Relaxed structures from a DFT study of these cases:
- the reaction tBuCOOH → O2CtBu* + H* (by O-H scission, with the H going to the surface's N; tBuCOOH = pivalic acid) on bare TiN(100)
- pivalic acid adsorbed on bare TiN(100)

They can include metastable forms and reference structures, such as a clean host or a free molecule. Learned potentials proposed many of the starting structures, and made any amorphous part.

A slab (C5H10N52O2Ti52), relaxed in r2SCAN+rVV10 with the first 52 atoms held:
121
Lattice="10.77 0 0 0 10.77 0 0 0 27.5" pbc="T T F"
N 0 0 6
Ti 2.071 0.414 6
N 4.142 0.828 6
Ti 6.214 1.243 6
N 8.285 1.657 6
Ti 10.356 2.071 6
N 1.657 2.485 6
Ti 3.728 2.9 6
N 5.799 3.314 6
Ti 7.87 3.728 6
N 9.942 4.142 6
Ti 1.243 4.557 6
N 3.314 4.971 6
Ti 5.385 5.385 6
N 7.456 5.799 6
Ti 9.527 6.214 6
N 0.828 6.628 6
Ti 2.9 7.042 6
N 4.971 7.456 6
Ti 7.042 7.87 6
N 9.113 8.285 6
Ti 0.414 8.699 6
N 2.485 9.113 6
Ti 4.557 9.527 6
N 6.628 9.942 6
Ti 8.699 10.356 6
Ti 0 0 8.112
N 2.071 0.414 8.112
Ti 4.142 0.828 8.112
N 6.214 1.243 8.112
Ti 8.285 1.657 8.112
N 10.356 2.071 8.112
Ti 1.657 2.485 8.112
N 3.728 2.9 8.112
Ti 5.799 3.314 8.112
N 7.87 3.728 8.112
Ti 9.942 4.142 8.112
N 1.243 4.557 8.112
Ti 3.314 4.971 8.112
N 5.385 5.385 8.112
Ti 7.456 5.799 8.112
N 9.527 6.214 8.112
Ti 0.828 6.628 8.112
N 2.9 7.042 8.112
Ti 4.971 7.456 8.112
N 7.042 7.87 8.112
Ti 9.113 8.285 8.112
N 0.414 8.699 8.112
Ti 2.485 9.113 8.112
N 4.557 9.527 8.112
Ti 6.628 9.942 8.112
N 8.699 10.356 8.112
Ti 2.051 0.403 10.237
N 4.139 0.828 10.237
Ti 6.213 1.247 10.216
N 8.285 1.656 10.234
Ti 10.359 2.053 10.227
N 1.657 2.483 10.241
Ti 3.731 2.898 10.218
N 5.8 3.314 10.234
Ti 7.87 3.734 10.214
N 9.941 4.142 10.237
Ti 1.242 4.556 10.227
N 3.316 4.969 10.236
Ti 5.388 5.383 10.218
N 7.459 5.802 10.239
Ti 9.527 6.239 10.236
N 0.828 6.628 10.237
Ti 2.894 7.042 10.227
N 4.976 7.456 10.235
Ti 7.057 7.874 10.228
Ti 0.405 8.705 10.217
N 2.482 9.11 10.237
Ti 4.551 9.527 10.226
N 6.63 9.944 10.235
Ti 8.722 10.342 10.225
N 9.115 8.287 10.269
N 0.001 10.767 10.271
Ti 4.146 0.847 12.231
Ti 8.261 1.668 12.22
Ti 1.667 2.502 12.239
Ti 5.8 3.316 12.23
Ti 9.932 4.119 12.229
Ti 3.335 4.965 12.231
Ti 7.46 5.783 12.236
Ti 0.846 6.519 12.221
Ti 4.997 7.444 12.229
Ti 2.594 9.123 12.222
Ti 6.599 9.958 12.228
N 8.667 10.378 12.296
Ti 10.748 0.105 12.357
N 2.079 0.412 12.388
N 6.21 1.252 12.386
N 10.347 2.083 12.395
N 3.734 2.9 12.388
N 7.865 3.731 12.386
N 1.251 4.543 12.404
N 5.387 5.38 12.388
N 9.534 6.207 12.385
N 2.908 7.035 12.388
N 7.031 7.868 12.397
Ti 9.005 8.277 12.355
N 0.471 8.665 12.434
N 4.567 9.532 12.405
H 0.372 8.708 13.451
O 9.222 8.651 14.428
O 10.42 10.547 14.446
C 9.576 9.752 14.95
H 7.267 0.362 15.143
H 6.974 9.411 15.476
C 7.392 10.335 15.883
H 9.338 1.49 16.106
C 8.875 10.144 16.249
C 9.444 0.669 16.816
H 6.823 10.614 16.772
H 8.616 8.073 16.85
H 10.506 0.566 17.044
C 9.009 9.002 17.262
H 10.055 8.845 17.535
H 8.916 0.934 17.735
H 8.456 9.247 18.171

A slab (C5H10N52O2Ti52), relaxed in r2SCAN+rVV10 with the first 52 atoms held:
121
Lattice="10.77 0 0 0 10.77 0 0 0 27.5" pbc="T T F"
N 0 0 6
Ti 2.071 0.414 6
N 4.142 0.828 6
Ti 6.214 1.243 6
N 8.285 1.657 6
Ti 10.356 2.071 6
N 1.657 2.485 6
Ti 3.728 2.9 6
N 5.799 3.314 6
Ti 7.87 3.728 6
N 9.942 4.142 6
Ti 1.243 4.557 6
N 3.314 4.971 6
Ti 5.385 5.385 6
N 7.456 5.799 6
Ti 9.527 6.214 6
N 0.828 6.628 6
Ti 2.9 7.042 6
N 4.971 7.456 6
Ti 7.042 7.87 6
N 9.113 8.285 6
Ti 0.414 8.699 6
N 2.485 9.113 6
Ti 4.557 9.527 6
N 6.628 9.942 6
Ti 8.699 10.356 6
Ti 0 0 8.112
N 2.071 0.414 8.112
Ti 4.142 0.828 8.112
N 6.214 1.243 8.112
Ti 8.285 1.657 8.112
N 10.356 2.071 8.112
Ti 1.657 2.485 8.112
N 3.728 2.9 8.112
Ti 5.799 3.314 8.112
N 7.87 3.728 8.112
Ti 9.942 4.142 8.112
N 1.243 4.557 8.112
Ti 3.314 4.971 8.112
N 5.385 5.385 8.112
Ti 7.456 5.799 8.112
N 9.527 6.214 8.112
Ti 0.828 6.628 8.112
N 2.9 7.042 8.112
Ti 4.971 7.456 8.112
N 7.042 7.87 8.112
Ti 9.113 8.285 8.112
N 0.414 8.699 8.112
Ti 2.485 9.113 8.112
N 4.557 9.527 8.112
Ti 6.628 9.942 8.112
N 8.699 10.356 8.112
Ti 2.052 0.403 10.237
N 4.139 0.828 10.237
Ti 6.214 1.246 10.217
N 8.285 1.656 10.234
Ti 10.359 2.053 10.227
N 1.658 2.482 10.241
Ti 3.731 2.897 10.218
N 5.801 3.314 10.234
Ti 7.87 3.734 10.214
N 9.941 4.142 10.237
Ti 1.242 4.556 10.228
N 3.316 4.969 10.236
Ti 5.388 5.383 10.218
N 7.459 5.802 10.239
Ti 9.527 6.239 10.236
N 0.828 6.628 10.237
Ti 2.894 7.042 10.227
N 4.976 7.456 10.235
Ti 7.058 7.873 10.228
Ti 0.405 8.705 10.217
N 2.482 9.11 10.237
Ti 4.551 9.527 10.226
N 6.63 9.944 10.235
Ti 8.722 10.342 10.224
N 9.115 8.287 10.269
N 0.001 10.767 10.27
Ti 4.146 0.846 12.231
Ti 8.26 1.668 12.221
Ti 1.668 2.502 12.239
Ti 5.8 3.316 12.23
Ti 9.932 4.119 12.229
Ti 3.335 4.965 12.231
Ti 7.46 5.783 12.236
Ti 0.846 6.519 12.221
Ti 4.997 7.444 12.229
Ti 2.594 9.123 12.221
Ti 6.599 9.958 12.227
N 8.667 10.378 12.296
Ti 10.748 0.104 12.356
N 2.08 0.412 12.388
N 6.21 1.252 12.387
N 10.347 2.083 12.396
N 3.734 2.899 12.388
N 7.865 3.731 12.386
N 1.251 4.543 12.404
N 5.387 5.38 12.388
N 9.534 6.206 12.385
N 2.908 7.035 12.388
N 7.03 7.868 12.397
Ti 9.006 8.277 12.356
N 0.471 8.664 12.435
N 4.567 9.532 12.405
H 0.375 8.712 13.452
O 9.221 8.653 14.429
O 10.424 10.546 14.445
C 9.58 9.753 14.951
H 7.287 0.385 15.144
H 6.974 9.437 15.48
C 7.404 10.357 15.885
H 9.374 1.49 16.11
C 8.884 10.149 16.252
C 9.467 0.667 16.821
H 8.604 8.079 16.847
H 6.837 10.644 16.774
H 10.527 0.55 17.052
C 9.006 9.003 17.261
H 10.05 8.834 17.535
H 8.939 0.937 17.738
H 8.454 9.251 18.17

A slab (C5H10N52O2Ti52), relaxed in r2SCAN+rVV10 with the first 52 atoms held:
121
Lattice="10.77 0 0 0 10.77 0 0 0 27.5" pbc="T T F"
N 0 0 6
Ti 2.071 0.414 6
N 4.142 0.828 6
Ti 6.214 1.243 6
N 8.285 1.657 6
Ti 10.356 2.071 6
N 1.657 2.485 6
Ti 3.728 2.9 6
N 5.799 3.314 6
Ti 7.87 3.728 6
N 9.942 4.142 6
Ti 1.243 4.557 6
N 3.314 4.971 6
Ti 5.385 5.385 6
N 7.456 5.799 6
Ti 9.527 6.214 6
N 0.828 6.628 6
Ti 2.9 7.042 6
N 4.971 7.456 6
Ti 7.042 7.87 6
N 9.113 8.285 6
Ti 0.414 8.699 6
N 2.485 9.113 6
Ti 4.557 9.527 6
N 6.628 9.942 6
Ti 8.699 10.356 6
Ti 0 0 8.112
N 2.071 0.414 8.112
Ti 4.142 0.828 8.112
N 6.214 1.243 8.112
Ti 8.285 1.657 8.112
N 10.356 2.071 8.112
Ti 1.657 2.485 8.112
N 3.728 2.9 8.112
Ti 5.799 3.314 8.112
N 7.87 3.728 8.112
Ti 9.942 4.142 8.112
N 1.243 4.557 8.112
Ti 3.314 4.971 8.112
N 5.385 5.385 8.112
Ti 7.456 5.799 8.112
N 9.527 6.214 8.112
Ti 0.828 6.628 8.112
N 2.9 7.042 8.112
Ti 4.971 7.456 8.112
N 7.042 7.87 8.112
Ti 9.113 8.285 8.112
N 0.414 8.699 8.112
Ti 2.485 9.113 8.112
N 4.557 9.527 8.112
Ti 6.628 9.942 8.112
N 8.699 10.356 8.112
Ti 2.068 0.416 10.218
N 4.14 0.831 10.235
Ti 6.214 1.244 10.227
N 8.285 1.657 10.237
Ti 10.356 2.066 10.214
N 1.656 2.485 10.234
Ti 3.726 2.902 10.218
N 5.799 3.317 10.241
Ti 7.867 3.746 10.227
N 9.941 4.144 10.233
Ti 1.243 4.553 10.217
N 3.318 4.971 10.236
Ti 5.404 5.395 10.237
Ti 9.505 6.229 10.225
N 0.827 6.626 10.236
Ti 2.906 7.042 10.227
N 4.973 7.459 10.236
Ti 7.05 7.863 10.217
Ti 0.4 8.696 10.228
N 2.481 9.114 10.235
Ti 4.562 9.528 10.227
N 6.629 9.941 10.238
Ti 8.7 10.331 10.236
N 10.768 10.768 10.239
N 7.455 5.802 10.269
N 9.11 8.283 10.271
Ti 10.766 0.018 12.236
Ti 4.121 0.835 12.231
Ti 8.295 1.682 12.23
Ti 1.655 2.484 12.23
Ti 5.789 3.297 12.239
Ti 9.965 4.131 12.22
Ti 3.311 4.953 12.231
Ti 0.858 6.611 12.229
Ti 4.863 7.447 12.221
Ti 2.46 9.125 12.229
Ti 6.609 10.05 12.222
N 9.559 6.192 12.295
N 2.069 0.42 12.388
N 6.205 1.256 12.404
N 10.361 2.069 12.387
N 3.722 2.9 12.387
N 7.88 3.716 12.394
N 1.246 4.547 12.386
N 5.377 5.388 12.388
Ti 7.474 5.695 12.354
N 2.89 7.037 12.405
N 6.985 7.905 12.435
Ti 9.222 8.293 12.356
N 0.426 8.702 12.397
N 4.548 9.534 12.387
N 8.693 10.363 12.386
H 7.098 7.858 13.451
O 7.806 6.015 14.441
O 9.003 7.91 14.436
C 8.671 6.792 14.936
H 0.282 5.49 15.028
H 0.498 7.211 15.424
C 0.131 6.253 15.8
H 9.028 4.237 15.929
C 9.418 6.356 16.196
C 8.917 5.007 16.696
H 0.728 5.966 16.668
H 9.591 8.401 16.909
H 7.86 5.053 16.964
C 9.25 7.432 17.274
H 9.486 4.704 17.578
H 8.203 7.524 17.573
H 9.832 7.163 18.158

A slab (C5H10N52O2Ti52), relaxed in r2SCAN+rVV10 with the first 52 atoms held:
121
Lattice="10.77 0 0 0 10.77 0 0 0 27.5" pbc="T T F"
N 0 0 6
Ti 2.071 0.414 6
N 4.142 0.828 6
Ti 6.214 1.243 6
N 8.285 1.657 6
Ti 10.356 2.071 6
N 1.657 2.485 6
Ti 3.728 2.9 6
N 5.799 3.314 6
Ti 7.87 3.728 6
N 9.942 4.142 6
Ti 1.243 4.557 6
N 3.314 4.971 6
Ti 5.385 5.385 6
N 7.456 5.799 6
Ti 9.527 6.214 6
N 0.828 6.628 6
Ti 2.9 7.042 6
N 4.971 7.456 6
Ti 7.042 7.87 6
N 9.113 8.285 6
Ti 0.414 8.699 6
N 2.485 9.113 6
Ti 4.557 9.527 6
N 6.628 9.942 6
Ti 8.699 10.356 6
Ti 0 0 8.112
N 2.071 0.414 8.112
Ti 4.142 0.828 8.112
N 6.214 1.243 8.112
Ti 8.285 1.657 8.112
N 10.356 2.071 8.112
Ti 1.657 2.485 8.112
N 3.728 2.9 8.112
Ti 5.799 3.314 8.112
N 7.87 3.728 8.112
Ti 9.942 4.142 8.112
N 1.243 4.557 8.112
Ti 3.314 4.971 8.112
N 5.385 5.385 8.112
Ti 7.456 5.799 8.112
N 9.527 6.214 8.112
Ti 0.828 6.628 8.112
N 2.9 7.042 8.112
Ti 4.971 7.456 8.112
N 7.042 7.87 8.112
Ti 9.113 8.285 8.112
N 0.414 8.699 8.112
Ti 2.485 9.113 8.112
N 4.557 9.527 8.112
Ti 6.628 9.942 8.112
N 8.699 10.356 8.112
N 0.001 0.001 10.248
Ti 2.055 0.409 10.236
N 4.14 0.828 10.241
Ti 6.217 1.243 10.223
N 8.287 1.656 10.24
Ti 10.36 2.053 10.227
N 1.658 2.485 10.241
Ti 3.732 2.898 10.223
N 5.801 3.313 10.239
Ti 7.87 3.728 10.223
N 9.942 4.139 10.24
Ti 1.243 4.556 10.224
N 3.314 4.97 10.238
Ti 5.386 5.383 10.224
N 7.457 5.799 10.239
Ti 9.528 6.221 10.225
N 0.827 6.63 10.24
Ti 2.896 7.043 10.226
N 4.97 7.457 10.24
Ti 7.045 7.872 10.23
N 9.112 8.287 10.235
N 2.483 9.113 10.245
Ti 4.551 9.528 10.224
N 6.63 9.943 10.241
Ti 8.717 10.356 10.235
Ti 0.408 8.714 10.26
Ti 4.141 0.835 12.234
Ti 8.281 1.658 12.233
Ti 1.662 2.498 12.236
Ti 5.801 3.312 12.235
Ti 9.938 4.136 12.232
Ti 3.323 4.97 12.234
Ti 7.457 5.79 12.235
Ti 0.836 6.589 12.229
Ti 4.978 7.452 12.235
Ti 9.069 8.277 12.235
Ti 2.517 9.115 12.239
Ti 6.614 9.947 12.233
Ti 0.013 0.047 12.334
N 2.086 0.421 12.383
N 6.214 1.244 12.394
N 10.354 2.089 12.368
N 3.733 2.902 12.389
N 7.87 3.728 12.392
N 1.246 4.557 12.394
N 5.387 5.383 12.391
N 9.528 6.21 12.385
N 2.903 7.038 12.39
N 7.038 7.868 12.399
N 0.424 8.684 12.428
N 4.556 9.527 12.397
N 8.682 10.351 12.363
H 10.766 8.657 13.902
O 10.574 0.09 14.503
O 10.263 8.679 14.846
H 7.585 0.005 15.241
C 10.129 9.936 15.192
H 7.639 9.043 15.627
C 7.84 10.044 16.014
H 9.33 1.576 16.179
C 9.314 10.19 16.443
C 9.567 0.839 16.946
H 7.195 10.219 16.877
H 10.612 0.975 17.23
H 9.441 8.145 17.178
C 9.644 9.158 17.523
H 8.944 1.031 17.822
H 10.695 9.217 17.814
H 9.036 9.353 18.408

A slab (C5H10N52O2Ti52), relaxed in r2SCAN+rVV10 with the first 52 atoms held:
121
Lattice="10.77 0 0 0 10.77 0 0 0 27.5" pbc="T T F"
N 0 0 6
Ti 2.071 0.414 6
N 4.142 0.828 6
Ti 6.214 1.243 6
N 8.285 1.657 6
Ti 10.356 2.071 6
N 1.657 2.485 6
Ti 3.728 2.9 6
N 5.799 3.314 6
Ti 7.87 3.728 6
N 9.942 4.142 6
Ti 1.243 4.557 6
N 3.314 4.971 6
Ti 5.385 5.385 6
N 7.456 5.799 6
Ti 9.527 6.214 6
N 0.828 6.628 6
Ti 2.9 7.042 6
N 4.971 7.456 6
Ti 7.042 7.87 6
N 9.113 8.285 6
Ti 0.414 8.699 6
N 2.485 9.113 6
Ti 4.557 9.527 6
N 6.628 9.942 6
Ti 8.699 10.356 6
Ti 0 0 8.112
N 2.071 0.414 8.112
Ti 4.142 0.828 8.112
N 6.214 1.243 8.112
Ti 8.285 1.657 8.112
N 10.356 2.071 8.112
Ti 1.657 2.485 8.112
N 3.728 2.9 8.112
Ti 5.799 3.314 8.112
N 7.87 3.728 8.112
Ti 9.942 4.142 8.112
N 1.243 4.557 8.112
Ti 3.314 4.971 8.112
N 5.385 5.385 8.112
Ti 7.456 5.799 8.112
N 9.527 6.214 8.112
Ti 0.828 6.628 8.112
N 2.9 7.042 8.112
Ti 4.971 7.456 8.112
N 7.042 7.87 8.112
Ti 9.113 8.285 8.112
N 0.414 8.699 8.112
Ti 2.485 9.113 8.112
N 4.557 9.527 8.112
Ti 6.628 9.942 8.112
N 8.699 10.356 8.112
Ti 2.068 0.416 10.218
N 4.14 0.83 10.236
Ti 6.214 1.243 10.228
N 8.285 1.657 10.237
Ti 10.357 2.065 10.214
N 1.656 2.485 10.234
Ti 3.726 2.902 10.218
N 5.799 3.317 10.241
Ti 7.867 3.747 10.227
N 9.941 4.144 10.234
Ti 1.243 4.553 10.216
N 3.318 4.971 10.237
Ti 5.405 5.396 10.237
Ti 9.504 6.227 10.224
N 0.827 6.626 10.235
Ti 2.905 7.043 10.226
N 4.974 7.459 10.236
Ti 7.051 7.864 10.217
Ti 0.398 8.695 10.228
N 2.48 9.113 10.235
Ti 4.562 9.527 10.227
N 6.628 9.941 10.237
Ti 8.699 10.331 10.236
N 10.767 10.767 10.239
N 7.455 5.802 10.271
N 9.111 8.282 10.269
Ti 10.766 0.016 12.236
Ti 4.121 0.834 12.231
Ti 8.294 1.681 12.229
Ti 1.656 2.483 12.23
Ti 5.788 3.297 12.239
Ti 9.966 4.131 12.22
Ti 3.311 4.953 12.231
Ti 0.857 6.611 12.228
Ti 4.862 7.447 12.221
Ti 2.459 9.126 12.229
Ti 6.611 10.05 12.221
N 9.559 6.191 12.296
N 2.069 0.419 12.388
N 6.205 1.256 12.404
N 10.361 2.068 12.386
N 3.722 2.9 12.388
N 7.88 3.717 12.396
N 1.246 4.547 12.387
N 5.377 5.388 12.388
Ti 7.478 5.695 12.357
N 2.89 7.037 12.405
N 6.986 7.905 12.434
Ti 9.22 8.292 12.355
N 0.425 8.702 12.396
N 4.548 9.534 12.388
N 8.692 10.363 12.385
H 7.081 7.856 13.452
O 7.803 6.023 14.444
O 9.007 7.916 14.431
C 8.65 6.814 14.95
H 0.176 5.414 15.132
H 0.487 7.131 15.473
C 0.06 6.21 15.876
H 8.862 4.303 16.098
C 9.35 6.414 16.247
C 8.771 5.122 16.813
H 0.629 5.921 16.763
H 9.63 8.48 16.851
H 7.712 5.237 17.049
C 9.229 7.554 17.261
H 8.186 7.722 17.538
H 9.302 4.848 17.726
H 9.783 7.302 18.169

A slab (C5H10N52O2Ti52), relaxed in r2SCAN+rVV10 with the first 52 atoms held:
121
Lattice="10.77 0 0 0 10.77 0 0 0 27.5" pbc="T T F"
N 0 0 6
Ti 2.071 0.414 6
N 4.142 0.828 6
Ti 6.214 1.243 6
N 8.285 1.657 6
Ti 10.356 2.071 6
N 1.657 2.485 6
Ti 3.728 2.9 6
N 5.799 3.314 6
Ti 7.87 3.728 6
N 9.942 4.142 6
Ti 1.243 4.557 6
N 3.314 4.971 6
Ti 5.385 5.385 6
N 7.456 5.799 6
Ti 9.527 6.214 6
N 0.828 6.628 6
Ti 2.9 7.042 6
N 4.971 7.456 6
Ti 7.042 7.87 6
N 9.113 8.285 6
Ti 0.414 8.699 6
N 2.485 9.113 6
Ti 4.557 9.527 6
N 6.628 9.942 6
Ti 8.699 10.356 6
Ti 0 0 8.112
N 2.071 0.414 8.112
Ti 4.142 0.828 8.112
N 6.214 1.243 8.112
Ti 8.285 1.657 8.112
N 10.356 2.071 8.112
Ti 1.657 2.485 8.112
N 3.728 2.9 8.112
Ti 5.799 3.314 8.112
N 7.87 3.728 8.112
Ti 9.942 4.142 8.112
N 1.243 4.557 8.112
Ti 3.314 4.971 8.112
N 5.385 5.385 8.112
Ti 7.456 5.799 8.112
N 9.527 6.214 8.112
Ti 0.828 6.628 8.112
N 2.9 7.042 8.112
Ti 4.971 7.456 8.112
N 7.042 7.87 8.112
Ti 9.113 8.285 8.112
N 0.414 8.699 8.112
Ti 2.485 9.113 8.112
N 4.557 9.527 8.112
Ti 6.628 9.942 8.112
N 8.699 10.356 8.112
N 0.005 0.004 10.236
Ti 2.09 0.441 10.231
Ti 6.182 1.25 10.232
N 8.283 1.658 10.238
Ti 10.378 2.078 10.232
Ti 3.729 2.896 10.154
N 5.786 3.308 10.245
Ti 7.848 3.724 10.234
N 9.938 4.142 10.24
Ti 1.264 4.54 10.236
N 3.316 4.957 10.247
Ti 5.372 5.363 10.24
N 7.453 5.797 10.234
Ti 9.532 6.213 10.214
N 0.832 6.622 10.237
Ti 2.905 7.021 10.234
N 4.97 7.457 10.235
Ti 7.042 7.868 10.212
N 9.113 8.284 10.232
Ti 0.414 8.701 10.215
N 2.486 9.111 10.241
Ti 4.552 9.549 10.223
N 6.626 9.944 10.237
Ti 8.695 10.355 10.213
N 4.138 0.841 10.285
N 1.671 2.489 10.255
Ti 8.31 1.649 12.226
Ti 9.92 4.154 12.234
Ti 7.461 5.817 12.222
Ti 0.813 6.628 12.227
Ti 4.98 7.48 12.223
Ti 9.114 8.283 12.226
Ti 2.469 9.09 12.231
Ti 6.653 9.942 12.229
Ti 10.761 10.747 12.22
N 2.053 0.39 12.327
Ti 1.549 2.49 12.321
Ti 5.869 3.326 12.271
Ti 3.308 5.038 12.277
Ti 4.173 0.706 12.412
N 6.235 1.237 12.352
N 10.345 2.065 12.408
N 7.87 3.731 12.394
N 1.227 4.569 12.37
N 5.398 5.404 12.362
N 9.523 6.219 12.385
N 2.897 7.041 12.395
N 7.05 7.872 12.379
N 0.409 8.695 12.387
N 4.562 9.513 12.409
N 8.701 10.348 12.383
N 3.747 2.967 12.82
C 3.576 2.471 14.201
O 4.001 1.207 14.323
O 2.035 2.447 14.399
H 5.973 4.067 14.415
H 4.002 5.372 14.427
H 1.892 1.56 14.755
H 6.045 2.422 15.145
H 2.437 4.763 15.081
C 5.631 3.427 15.242
C 3.519 4.791 15.227
C 4.106 3.386 15.337
H 6.06 3.892 16.134
H 3.72 5.365 16.136
H 4.067 1.74 16.75
C 3.712 2.769 16.682
H 2.63 2.779 16.816
H 4.157 3.345 17.497

A slab (C5H10N52O2Ti52), relaxed in r2SCAN+rVV10 with the first 52 atoms held:
121
Lattice="10.77 0 0 0 10.77 0 0 0 27.5" pbc="T T F"
N 0 0 6
Ti 2.071 0.414 6
N 4.142 0.828 6
Ti 6.214 1.243 6
N 8.285 1.657 6
Ti 10.356 2.071 6
N 1.657 2.485 6
Ti 3.728 2.9 6
N 5.799 3.314 6
Ti 7.87 3.728 6
N 9.942 4.142 6
Ti 1.243 4.557 6
N 3.314 4.971 6
Ti 5.385 5.385 6
N 7.456 5.799 6
Ti 9.527 6.214 6
N 0.828 6.628 6
Ti 2.9 7.042 6
N 4.971 7.456 6
Ti 7.042 7.87 6
N 9.113 8.285 6
Ti 0.414 8.699 6
N 2.485 9.113 6
Ti 4.557 9.527 6
N 6.628 9.942 6
Ti 8.699 10.356 6
Ti 0 0 8.112
N 2.071 0.414 8.112
Ti 4.142 0.828 8.112
N 6.214 1.243 8.112
Ti 8.285 1.657 8.112
N 10.356 2.071 8.112
Ti 1.657 2.485 8.112
N 3.728 2.9 8.112
Ti 5.799 3.314 8.112
N 7.87 3.728 8.112
Ti 9.942 4.142 8.112
N 1.243 4.557 8.112
Ti 3.314 4.971 8.112
N 5.385 5.385 8.112
Ti 7.456 5.799 8.112
N 9.527 6.214 8.112
Ti 0.828 6.628 8.112
N 2.9 7.042 8.112
Ti 4.971 7.456 8.112
N 7.042 7.87 8.112
Ti 9.113 8.285 8.112
N 0.414 8.699 8.112
Ti 2.485 9.113 8.112
N 4.557 9.527 8.112
Ti 6.628 9.942 8.112
N 8.699 10.356 8.112
N 10.768 0 10.234
Ti 2.077 0.415 10.214
N 4.145 0.826 10.239
Ti 6.217 1.227 10.228
N 8.287 1.655 10.236
Ti 10.36 2.071 10.216
N 1.657 2.484 10.234
Ti 3.726 2.896 10.218
N 5.799 3.309 10.235
Ti 7.87 3.734 10.226
N 9.941 4.146 10.237
Ti 1.241 4.554 10.218
N 3.312 4.969 10.236
Ti 5.385 5.39 10.228
N 7.453 5.803 10.237
Ti 9.516 6.233 10.237
N 0.825 6.627 10.241
Ti 2.899 7.043 10.228
N 4.971 7.457 10.237
Ti 7.048 7.879 10.217
Ti 0.396 8.696 10.227
N 2.485 9.114 10.236
Ti 4.582 9.528 10.236
Ti 8.685 10.333 10.224
N 9.11 8.283 10.271
N 6.63 9.939 10.269
Ti 0.011 0.024 12.22
Ti 4.126 0.824 12.236
Ti 8.301 1.686 12.228
Ti 1.659 2.485 12.23
Ti 5.787 3.288 12.229
Ti 9.96 4.139 12.231
Ti 3.308 4.95 12.231
Ti 7.466 5.691 12.221
Ti 0.845 6.617 12.239
Ti 4.862 7.439 12.221
Ti 2.461 9.123 12.229
N 8.721 10.388 12.296
N 2.074 0.42 12.386
N 6.211 1.254 12.396
N 10.365 2.074 12.387
N 3.723 2.898 12.388
N 7.875 3.718 12.405
N 1.242 4.551 12.388
N 5.378 5.377 12.388
N 9.524 6.206 12.388
N 2.886 7.034 12.404
N 7.007 7.814 12.435
Ti 9.217 8.307 12.357
N 0.426 8.708 12.396
N 4.549 9.521 12.385
Ti 6.622 10.05 12.355
H 7.052 7.907 13.452
O 8.89 8.629 14.445
O 6.999 9.835 14.432
C 8.096 9.47 14.955
H 9.539 0.963 15.168
H 7.824 1.309 15.485
C 8.73 0.861 15.9
H 10.591 9.625 16.148
C 8.488 10.155 16.263
H 9.018 1.421 16.793
C 9.757 9.546 16.847
H 6.419 10.477 16.835
H 9.618 8.489 17.076
C 7.33 10.056 17.259
H 7.136 9.016 17.53
H 10.026 10.067 17.769
H 7.579 10.602 18.171

A slab (C5H10N52O2Ti52), relaxed in r2SCAN+rVV10 with the first 52 atoms held:
121
Lattice="10.77 0 0 0 10.77 0 0 0 27.5" pbc="T T F"
N 0 0 6
Ti 2.071 0.414 6
N 4.142 0.828 6
Ti 6.214 1.243 6
N 8.285 1.657 6
Ti 10.356 2.071 6
N 1.657 2.485 6
Ti 3.728 2.9 6
N 5.799 3.314 6
Ti 7.87 3.728 6
N 9.942 4.142 6
Ti 1.243 4.557 6
N 3.314 4.971 6
Ti 5.385 5.385 6
N 7.456 5.799 6
Ti 9.527 6.214 6
N 0.828 6.628 6
Ti 2.9 7.042 6
N 4.971 7.456 6
Ti 7.042 7.87 6
N 9.113 8.285 6
Ti 0.414 8.699 6
N 2.485 9.113 6
Ti 4.557 9.527 6
N 6.628 9.942 6
Ti 8.699 10.356 6
Ti 0 0 8.112
N 2.071 0.414 8.112
Ti 4.142 0.828 8.112
N 6.214 1.243 8.112
Ti 8.285 1.657 8.112
N 10.356 2.071 8.112
Ti 1.657 2.485 8.112
N 3.728 2.9 8.112
Ti 5.799 3.314 8.112
N 7.87 3.728 8.112
Ti 9.942 4.142 8.112
N 1.243 4.557 8.112
Ti 3.314 4.971 8.112
N 5.385 5.385 8.112
Ti 7.456 5.799 8.112
N 9.527 6.214 8.112
Ti 0.828 6.628 8.112
N 2.9 7.042 8.112
Ti 4.971 7.456 8.112
N 7.042 7.87 8.112
Ti 9.113 8.285 8.112
N 0.414 8.699 8.112
Ti 2.485 9.113 8.112
N 4.557 9.527 8.112
Ti 6.628 9.942 8.112
N 8.699 10.356 8.112
Ti 2.074 0.412 10.218
N 4.144 0.829 10.233
Ti 6.213 1.249 10.213
N 8.284 1.656 10.236
Ti 10.355 2.07 10.228
N 1.659 2.484 10.235
Ti 3.731 2.897 10.218
N 5.802 3.316 10.239
Ti 7.87 3.753 10.236
N 9.941 4.142 10.237
Ti 1.238 4.556 10.227
N 3.319 4.97 10.235
Ti 5.402 5.388 10.228
Ti 9.519 6.219 10.216
N 0.826 6.624 10.236
Ti 2.895 7.041 10.225
N 4.973 7.458 10.236
Ti 7.065 7.857 10.224
Ti 0.394 8.688 10.236
N 2.481 9.112 10.236
Ti 4.557 9.531 10.216
N 6.628 9.94 10.235
Ti 8.702 10.337 10.228
N 0 10.767 10.241
N 7.459 5.802 10.269
N 9.114 8.281 10.271
Ti 0.011 0.016 12.239
Ti 4.143 0.83 12.229
Ti 8.275 1.632 12.228
Ti 1.677 2.48 12.231
Ti 5.803 3.298 12.236
Ti 9.958 4.033 12.219
Ti 3.34 4.958 12.229
Ti 0.938 6.637 12.22
Ti 4.942 7.472 12.227
Ti 2.489 9.131 12.23
Ti 6.602 9.952 12.222
N 7.01 7.893 12.299
N 2.077 0.414 12.388
N 6.208 1.246 12.383
N 10.364 2.057 12.403
N 3.73 2.894 12.388
N 7.877 3.721 12.384
N 1.25 4.55 12.388
N 5.374 5.382 12.398
Ti 7.351 5.794 12.357
N 9.582 6.179 12.434
N 2.91 7.047 12.404
Ti 9.089 8.388 12.357
N 0.422 8.695 12.386
N 4.554 9.536 12.388
N 8.69 10.367 12.397
H 9.506 6.219 13.453
O 7.572 6.166 14.432
O 8.786 8.053 14.445
C 7.975 7.24 14.974
H 5.676 8.565 15.431
H 5.434 6.835 15.747
C 5.881 7.752 16.136
C 7.393 7.567 16.348
H 7.822 9.695 16.257
H 7.218 5.469 16.883
C 8.002 8.844 16.915
H 9.081 8.745 17.036
H 5.4 8.002 17.084
C 7.641 6.386 17.291
H 8.711 6.233 17.45
H 7.562 9.06 17.891
H 7.182 6.585 18.261
